Relaxed structures: Fm-3m Co2FeAl(100) on Fm-3m NaCl(100)

1 cell of Co2FeAl(100) on 1 of NaCl(100), with [01-1] along [011]; the film is strained by −1.6% and −1.6% in the plane and +1.8% along its normal. The learned potential PET-MAD placed the film on the substrate, for up to three pairs of terminations. DFT then relaxed up to 6 Å on each side of the interface, with the rest of the substrate held and the rest of the film rigid, and the same atoms of each slab alone.

The interface (5 Al, 7 Cl, 10 Co, 5 Fe and 7 Na atoms), relaxed in r2SCAN+rVV10:
34
Lattice="3.9255 0 0 0 3.9255 0 0 0 46.08" pbc="T T F"
Cl 1.966 1.96 6.79
Na 0.003 3.925 6.896
Na 1.974 1.968 9.603
Cl 0.003 3.925 9.635
Na 0 0 12.402
Cl 1.963 1.963 12.402
Cl 0 0 15.177
Na 1.963 1.963 15.177
Na 0 0 17.953
Cl 1.963 1.963 17.953
Cl 0.002 0.004 20.7
Na 1.965 1.967 20.721
Na 0.006 0.006 23.417
Cl 1.969 1.97 23.522
Al 0.011 0.018 26.58
Fe 1.98 1.98 26.558
Co 1.972 0.017 27.949
Co 0.02 1.981 27.949
Al 1.979 1.98 29.445
Fe 0.013 0.018 29.452
Co 1.977 0.017 30.863
Co 0.017 1.981 30.863
Al 0.015 0.018 32.311
Fe 1.977 1.98 32.311
Co 1.977 0.018 33.748
Co 0.015 1.98 33.748
Fe 0.015 0.018 35.184
Al 1.977 1.98 35.184
Co 1.977 0.018 36.62
Co 0.015 1.98 36.62
Al 0.015 0.018 38.056
Fe 1.977 1.98 38.056
Co 1.977 0.018 39.493
Co 0.015 1.98 39.493

The strained slab of Fm-3m Co2FeAl(100) alone (5 Al, 10 Co and 5 Fe atoms), relaxed in r2SCAN+rVV10:
20
Lattice="3.9255 0 0 0 3.9255 0 0 0 26.88" pbc="T T F"
Al 0.023 0.015 6.927
Fe 1.986 1.978 7.032
Co 1.986 0.016 8.353
Co 0.023 1.978 8.353
Fe 0.023 0.015 9.854
Al 1.986 1.978 9.858
Co 1.986 0.015 11.271
Co 0.023 1.978 11.271
Al 0.023 0.015 12.722
Fe 1.986 1.978 12.722
Co 1.986 0.015 14.158
Co 0.023 1.978 14.158
Fe 0.023 0.015 15.594
Al 1.986 1.978 15.594
Co 1.986 0.015 17.031
Co 0.023 1.978 17.031
Al 0.023 0.015 18.467
Fe 1.986 1.978 18.467
Co 1.986 0.015 19.903
Co 0.023 1.978 19.903

The interface (5 Al, 7 Cl, 10 Co, 5 Fe and 7 Na atoms), relaxed in r2SCAN+rVV10:
34
Lattice="3.9255 0 0 0 3.9255 0 0 0 46.08" pbc="T T F"
Cl 1.966 1.96 6.868
Na 0.003 3.925 6.974
Na 1.974 1.968 9.681
Cl 0.003 3.925 9.713
Na 0 0 12.48
Cl 1.963 1.963 12.48
Cl 0 0 15.255
Na 1.963 1.963 15.255
Na 0 0 18.031
Cl 1.963 1.963 18.031
Na 1.953 1.951 20.788
Cl 3.916 3.913 20.772
Cl 1.964 1.945 23.548
Na 0.009 3.911 23.487
Co 1.919 1.924 26.151
Co 3.875 3.883 26.317
Fe 3.879 1.922 27.815
Al 1.914 3.886 27.759
Co 1.916 1.923 29.216
Co 3.877 3.885 29.222
Al 3.879 1.922 30.683
Fe 1.915 3.885 30.667
Co 1.916 1.922 32.103
Co 3.878 3.885 32.103
Fe 3.878 1.922 33.54
Al 1.916 3.885 33.54
Co 1.916 1.922 34.976
Co 3.878 3.885 34.976
Al 3.878 1.922 36.412
Fe 1.916 3.885 36.412
Co 1.916 1.922 37.849
Co 3.878 3.885 37.849
Fe 3.878 1.922 39.285
Al 1.916 3.885 39.285

The strained slab of Fm-3m Co2FeAl(100) alone (5 Al, 10 Co and 5 Fe atoms), relaxed in r2SCAN+rVV10:
20
Lattice="3.9255 0 0 0 3.9255 0 0 0 26.88" pbc="T T F"
Co 1.916 1.922 6.861
Co 3.878 3.884 6.86
Fe 3.878 1.921 8.429
Al 1.916 3.884 8.38
Co 1.916 1.922 9.84
Co 3.879 3.884 9.84
Al 3.878 1.921 11.303
Fe 1.916 3.884 11.289
Co 1.916 1.922 12.722
Co 3.878 3.884 12.722
Fe 3.878 1.922 14.158
Al 1.916 3.884 14.158
Co 1.916 1.922 15.594
Co 3.878 3.884 15.594
Al 3.878 1.922 17.031
Fe 1.916 3.884 17.031
Co 1.916 1.922 18.467
Co 3.878 3.884 18.467
Fe 3.878 1.922 19.903
Al 1.916 3.884 19.903
